Relaxed surfaces of GdZr2N3 (P-3m1)

Miller indices refer to the conventional cell with roughly a = 3.3 Å, c = 8.2 Å. A slab's termination, or an adsorbate's site, needn't be the most stable one. Unless it was free, the lattice is the bulk crystal's, which may come from another functional.

A (01-12) slab (8 Gd, 24 N and 16 Zr atoms), relaxed in RPBE:
48
Lattice="3.3334 0 0 0 20.1677 0 0 0 22.688" pbc="T T F"
Gd 1.667 1.612 7.734
N 0 3.503 7.736
Gd 1.667 11.695 7.734
N 0 13.587 7.736
N 0 6.7 7.84
N 0 16.783 7.84
Zr 1.667 5.074 7.931
N 0 9.873 7.855
Zr 1.667 15.158 7.931
N 0 19.957 7.855
Zr 1.667 8.307 8.021
Zr 1.667 18.391 8.021
N 1.667 5.104 10.03
N 1.667 15.188 10.03
N 1.667 1.488 10.085
N 1.667 8.341 10.129
N 1.667 11.572 10.085
N 1.667 18.425 10.129
Gd 0 3.269 10.186
Zr 0 6.704 10.219
Zr 0 10.016 10.226
Gd 0 13.353 10.186
Zr 0 16.788 10.219
Zr 0 20.1 10.226
Zr 1.667 1.556 12.47
Gd 1.667 4.992 12.502
Zr 1.667 8.328 12.462
Zr 1.667 11.64 12.47
Gd 1.667 15.075 12.502
Zr 1.667 18.412 12.462
N 0 6.773 12.603
N 0 10.003 12.559
N 0 16.856 12.603
N 0 20.087 12.559
N 0 3.156 12.658
N 0 13.24 12.658
Zr 0 10.037 14.667
Zr 0 20.121 14.667
N 1.667 1.561 14.848
Zr 0 3.186 14.757
N 1.667 8.471 14.833
N 1.667 11.645 14.848
Zr 0 13.27 14.757
N 1.667 18.555 14.833
N 1.667 4.757 14.952
Gd 0 6.649 14.954
N 1.667 14.841 14.952
Gd 0 16.732 14.954

A (01-12) slab with H added as an adsorbate (16 Gd, 1 H, 48 N and 32 Zr atoms), relaxed in RPBE with the first 48 atoms held:
97
Lattice="6.6668 0 0 0 20.1677 0 0 0 22.688" pbc="T T F"
Gd 1.667 1.612 6.484
Gd 5 1.612 6.484
N 0 3.503 6.486
N 3.333 3.503 6.486
Gd 1.667 11.695 6.484
Gd 5 11.695 6.484
N 0 13.587 6.486
N 3.333 13.587 6.486
N 0 6.7 6.59
N 3.333 6.7 6.59
N 0 9.873 6.605
N 3.333 9.873 6.605
N 0 16.783 6.59
N 3.333 16.783 6.59
N 0 19.957 6.605
N 3.333 19.957 6.605
Zr 1.667 5.074 6.681
Zr 5 5.074 6.681
Zr 1.667 15.158 6.681
Zr 5 15.158 6.681
Zr 1.667 8.307 6.771
Zr 5 8.307 6.771
Zr 1.667 18.391 6.771
Zr 5 18.391 6.771
N 1.667 1.488 8.835
N 5 1.488 8.835
N 1.667 5.104 8.78
N 5 5.104 8.78
N 1.667 11.572 8.835
N 5 11.572 8.835
N 1.667 15.188 8.78
N 5 15.188 8.78
Gd 0 3.269 8.936
Gd 3.333 3.269 8.936
N 1.667 8.341 8.879
N 5 8.341 8.879
Gd 0 13.353 8.936
Gd 3.333 13.353 8.936
N 1.667 18.425 8.879
N 5 18.425 8.879
Zr 0 6.704 8.969
Zr 3.333 6.704 8.969
Zr 0 10.016 8.976
Zr 3.333 10.016 8.976
Zr 0 16.788 8.969
Zr 3.333 16.788 8.969
Zr 0 20.1 8.976
Zr 3.333 20.1 8.976
Zr 1.667 1.55 11.21
Zr 5 1.546 11.211
Zr 1.667 8.308 11.23
Zr 5 8.317 11.235
Zr 1.667 11.641 11.211
Zr 5 11.644 11.212
Gd 1.667 15.076 11.248
Gd 5 15.076 11.249
Zr 1.667 18.41 11.205
Zr 5 18.409 11.205
Gd 1.667 5.017 11.286
Gd 5 5.007 11.27
N 0.002 10.005 11.311
N 3.332 10.005 11.311
N 0 20.081 11.309
N 3.333 20.081 11.309
N 0.004 3.148 11.407
N 3.33 3.148 11.407
N 0.001 6.78 11.374
N 3.332 6.78 11.374
N 0 13.241 11.409
N 3.333 13.241 11.409
N 0 16.854 11.351
N 3.333 16.854 11.351
Zr 0 10.037 13.416
Zr 3.333 10.037 13.416
Zr 0.001 20.106 13.415
Zr 3.332 20.106 13.415
Zr 3.34 3.177 13.505
Zr 6.66 3.177 13.505
N 5 8.535 13.477
Zr 0.001 13.274 13.506
Zr 3.332 13.274 13.506
N 1.667 1.543 13.584
N 5 1.548 13.588
N 5 4.669 13.619
N 1.667 8.475 13.615
N 5 11.649 13.589
N 1.667 11.655 13.587
N 1.667 18.549 13.585
N 5 18.548 13.586
N 1.667 4.739 13.729
N 1.667 14.839 13.699
N 5 14.839 13.701
Gd 0 16.73 13.704
Gd 3.334 16.73 13.704
Gd 3.388 6.65 13.883
Gd 6.612 6.65 13.883
H 5 6.71 15.517
